Relaxed structures from a DFT study of the reaction O-HfI3* + H2O → O-HfI2(OH)* + HI (co-reactant's ligand exchange; following O-H* + HfI4 → O-HfI3* + HI; the grafted Hf is bonded to two O and one OH of the surface) on hydroxylated monoclinic HfO2(-111), with 2.3 terminal OH and 2.3 bridging OH per nm²

They can include metastable forms and reference structures, such as a clean host or a free molecule. Learned potentials proposed many of the starting structures, and made any amorphous part.

A slab (H12Hf37I2O79), relaxed in r2SCAN+rVV10 with the first 45 atoms held:
130
Lattice="11.8704 0 0 -4.9449 11.0328 0 0 0 27.5" pbc="T T F"
H 5.751 0.775 6.004
H 0.148 4.439 6
H 6.411 8.122 6.001
O 6.536 0.742 6.556
O 0.933 4.409 6.553
O 7.196 8.091 6.554
H 7.313 2.317 6.789
H 1.708 5.995 6.787
H -3.897 9.674 6.787
O 7.827 3.063 7.194
O 2.221 6.74 7.193
O -3.384 10.418 7.194
O 10.59 0.437 7.717
O 4.985 4.115 7.717
O -0.62 7.793 7.717
O 4.18 0.523 7.891
O -1.425 4.201 7.891
O 4.84 7.878 7.891
O 1.743 1.992 8.309
Hf 9.5 2.307 8.263
O 8.008 5.67 8.308
Hf 3.895 5.984 8.263
O 2.403 9.348 8.307
Hf -1.71 9.662 8.263
Hf 6.26 0.164 8.485
O 8.253 0.694 8.528
Hf 3.756 2.563 8.468
Hf 0.655 3.841 8.484
O 2.648 4.372 8.528
Hf -1.849 6.241 8.467
Hf 6.92 7.519 8.484
O -2.957 8.05 8.527
Hf 4.416 9.918 8.467
Hf 0.508 0.409 8.787
Hf 6.774 4.087 8.787
Hf 1.168 7.764 8.787
O 5.817 2.116 9.188
O 0.213 5.793 9.187
O 6.478 9.47 9.187
O -0.556 2.245 9.378
O 5.71 5.923 9.378
O 0.104 9.6 9.378
O 8.502 3.201 9.728
O 2.897 6.879 9.728
O -2.708 10.556 9.728
O 3.698 2.763 10.431
O -1.895 6.453 10.436
O 4.357 10.133 10.433
O 6.61 0.153 10.794
O 1.016 3.844 10.791
O 7.28 7.502 10.792
O 0.192 0.293 10.932
O 6.47 3.976 10.942
O 0.869 7.656 10.949
Hf 5.487 1.981 11.308
Hf -0.111 5.655 11.293
Hf 6.15 9.341 11.297
Hf -0.279 2.287 11.516
Hf 6.002 5.955 11.543
O 4.225 0.401 11.613
O -1.387 4.091 11.581
O 4.881 7.773 11.591
Hf 0.393 9.642 11.588
O 9.625 1.683 11.682
O 4.016 5.368 11.686
Hf 2.909 7.195 11.741
O -1.573 9.018 11.694
Hf -2.684 10.827 11.742
Hf 8.509 3.487 11.762
Hf 8.349 0.127 11.995
Hf 2.785 3.79 11.986
Hf -2.847 7.459 11.992
O 1.748 1.782 12.3
O 2.421 9.174 12.348
O 8.054 5.459 12.35
O 7.227 1.953 12.523
O 1.629 5.639 12.544
O -3.959 9.306 12.499
O 5.184 10.354 12.843
O 4.534 2.966 12.852
O -1.047 6.636 12.87
O 6.018 6.246 13.549
O -0.288 2.599 13.562
O 0.376 9.896 13.645
O 3.193 7.254 13.878
O -2.362 10.892 13.942
O 8.842 3.518 13.952
O 2.425 3.669 14.071
O -3.184 7.317 14.08
O 3.066 11.025 14.113
Hf 1.405 1.638 14.381
Hf 7.759 5.365 14.504
Hf 2.132 9.042 14.505
Hf 2.019 5.623 14.719
O 6.271 8.748 14.691
Hf -1.104 6.867 14.831
Hf -3.604 9.264 14.804
Hf 5.148 10.558 14.809
O 0.235 0.066 14.919
O 5.525 1.404 14.91
Hf 7.594 1.936 14.854
Hf 4.517 3.267 14.874
O 6.502 3.795 14.906
O 0.037 5.051 14.913
Hf 5.021 7.183 15
O 0.933 7.417 15.041
Hf -1.234 3.423 15.103
Hf -0.628 10.801 15.19
O 4.048 5.332 15.277
O 9.702 1.537 15.375
O -1.535 8.855 15.362
O 3.07 1.746 15.594
O -2.332 5.326 15.587
O 3.936 9.013 15.569
O 0.557 2.594 16.091
O 6.659 6.379 16.085
O 1.136 10 16.123
H 7.175 7.117 16.511
O 7.917 8.671 16.701
H 1.624 10.602 16.705
O 7.46 1.753 16.82
O 1.949 4.868 16.818
O 4.192 3.395 17.073
Hf 2.197 2.798 17.233
H 1.091 5.108 17.193
H 6.658 1.99 17.295
H 4.405 4.292 17.361
H -3.263 8.794 17.36
I 3.305 0.074 18.118
I 1.114 3.093 19.744

A slab (H12Hf37I2O79), relaxed in r2SCAN+rVV10 with the first 45 atoms held:
130
Lattice="11.8704 0 0 -4.9449 11.0328 0 0 0 27.5" pbc="T T F"
H 5.751 0.775 6.004
H 0.148 4.439 6
H 6.411 8.122 6.001
O 6.536 0.742 6.556
O 0.933 4.409 6.553
O 7.196 8.091 6.554
H 7.313 2.317 6.789
H 1.708 5.995 6.787
H -3.897 9.674 6.787
O 7.827 3.063 7.194
O 2.221 6.74 7.193
O -3.384 10.418 7.194
O 10.59 0.437 7.717
O 4.985 4.115 7.717
O -0.62 7.793 7.717
O 4.18 0.523 7.891
O -1.425 4.201 7.891
O 4.84 7.878 7.891
O 1.743 1.992 8.309
Hf 9.5 2.307 8.263
O 8.008 5.67 8.308
Hf 3.895 5.984 8.263
O 2.403 9.348 8.307
Hf -1.71 9.662 8.263
Hf 6.26 0.164 8.485
O 8.253 0.694 8.528
Hf 3.756 2.563 8.468
Hf 0.655 3.841 8.484
O 2.648 4.372 8.528
Hf -1.849 6.241 8.467
Hf 6.92 7.519 8.484
O -2.957 8.05 8.527
Hf 4.416 9.918 8.467
Hf 0.508 0.409 8.787
Hf 6.774 4.087 8.787
Hf 1.168 7.764 8.787
O 5.817 2.115 9.188
O 0.213 5.793 9.187
O 6.478 9.47 9.187
O -0.555 2.245 9.378
O 5.71 5.923 9.378
O 0.105 9.6 9.378
O 8.502 3.201 9.728
O 2.897 6.879 9.728
O -2.708 10.556 9.728
O 3.698 2.751 10.431
O -1.899 6.455 10.435
O 4.358 10.126 10.434
O 6.609 0.149 10.79
O 1.01 3.839 10.787
O 7.28 7.511 10.799
O 0.193 0.291 10.931
O 6.467 3.972 10.941
O 0.866 7.658 10.943
Hf 5.491 1.978 11.306
Hf -0.119 5.655 11.291
Hf 6.153 9.342 11.3
Hf -0.28 2.281 11.524
Hf 6.003 5.954 11.54
O 4.23 0.403 11.627
O -1.388 4.089 11.588
O 4.885 7.773 11.6
Hf 0.393 9.637 11.584
O 9.621 1.679 11.677
O 4.016 5.366 11.67
Hf 2.91 7.194 11.739
O -1.574 9.026 11.698
Hf -2.682 10.837 11.746
Hf 8.508 3.485 11.763
Hf 8.349 0.122 11.993
Hf 2.774 3.798 11.963
Hf -2.847 7.464 11.998
O 1.748 1.778 12.308
O 8.049 5.459 12.344
O 2.42 9.166 12.348
O 7.222 1.944 12.52
O 1.625 5.648 12.522
O -3.949 9.323 12.515
O 5.187 10.359 12.841
O 4.543 2.983 12.857
O -1.051 6.645 12.864
O 5.999 6.216 13.549
O -0.288 2.576 13.563
O 0.375 9.875 13.647
O 8.827 3.509 13.94
O 3.19 7.232 13.882
O 2.403 3.675 14.015
O -2.345 10.943 13.989
O -3.193 7.311 14.076
O 3.054 11.007 14.103
Hf 1.417 1.671 14.412
Hf 7.748 5.354 14.502
Hf 2.138 9.024 14.507
Hf 1.985 5.603 14.709
O 6.269 8.737 14.677
Hf 7.579 1.916 14.845
Hf 4.501 3.279 14.845
O 0.023 5.03 14.843
Hf -1.112 6.851 14.828
Hf -3.607 9.267 14.815
Hf 5.151 10.554 14.805
O 0.241 0.065 14.931
O 5.486 1.397 14.898
O 6.503 3.77 14.907
Hf 5.024 7.167 15.004
O 0.924 7.407 15.038
Hf -1.255 3.421 15.091
Hf -0.608 10.766 15.184
O 9.684 1.526 15.348
O 4.025 5.305 15.294
O -1.539 8.837 15.344
O -2.338 5.313 15.582
O 3.941 9.001 15.566
O 3.05 1.93 15.684
O 0.461 2.592 16.1
O 6.662 6.366 16.065
O 1.152 10 16.132
H 7.18 7.111 16.491
H 1.661 10.658 16.639
O 7.893 8.596 16.685
O 7.455 1.602 16.795
O 1.938 4.796 16.79
H 2.715 5.183 17.223
H 6.691 1.897 17.306
Hf 1.994 2.767 17.366
H -3.305 8.72 17.364
I -1.88 10.987 18.032
I 4.745 3.596 18.112
O 1.132 2.769 19.065
H 0.927 2.356 19.901
